Hexagonal Be3La2Sb4 from first principles

Be3La2Sb4 was derived from Be3La2P4 (P-6m2; itself a randomly generated crystal) by replacing P by Sb.

Method
Structure relaxed by PBEsol in the program GPAW. Relaxed separately: the machine-learned potential PET-MAD-S 1.6.

Computing times, on virtual CPUs of a shared server
Method | k-points | One run
PBEsol (GPAW) | 5×5×7 | 5 min on 2 CPUs
HSEsol (VASP) | 3×3×4 | not given
PET-MAD-S 1.6 | n/a | under 1 s on 1 CPU
One run is the wall time to compute the 9-atom cell from scratch, at fixed geometry with those k-points, plus any analysis of its bands, orbitals and charges, which differs between methods.

A machine-learned potential finds that this structure, once disturbed, distorts and gains at least 9 meV per atom. The density of states is a broadened average over interpolated bands, and can be 20% or more from the value at the Fermi level itself.

Structure
{"space_group": "P-6m2 (No. 187)", "abc_angstrom": [8.248, 8.248, 4.36], "angles": [90, 90, 120], "sites": [["Be", "3j", 0.1631, 0.3262, 0], ["Sb", "1a", 0, 0, 0], ["Sb", "3j", 0.5022, 0.0044, 0], ["La", "1f", 0.6667, 0.3333, 0.5], ["La", "1d", 0.3333, 0.6667, 0.5]]}

Stability
At 0 K, PET-MAD-S 1.6 finds a vibration that is very soft or unstable.

Properties
Method | Formation energy (eV/atom) | Volume per atom (Å³) | Bulk modulus (GPa) | Density of states at E_F (states/eV per atom)
PBEsol | −0.260 | 28.54 | n/a | 0.29
PET-MAD-S 1.6 | −0.420 | 29.71 | 48 | n/a

It has no band gap in PBEsol, and the states at the Fermi level are mainly Sb p and La d.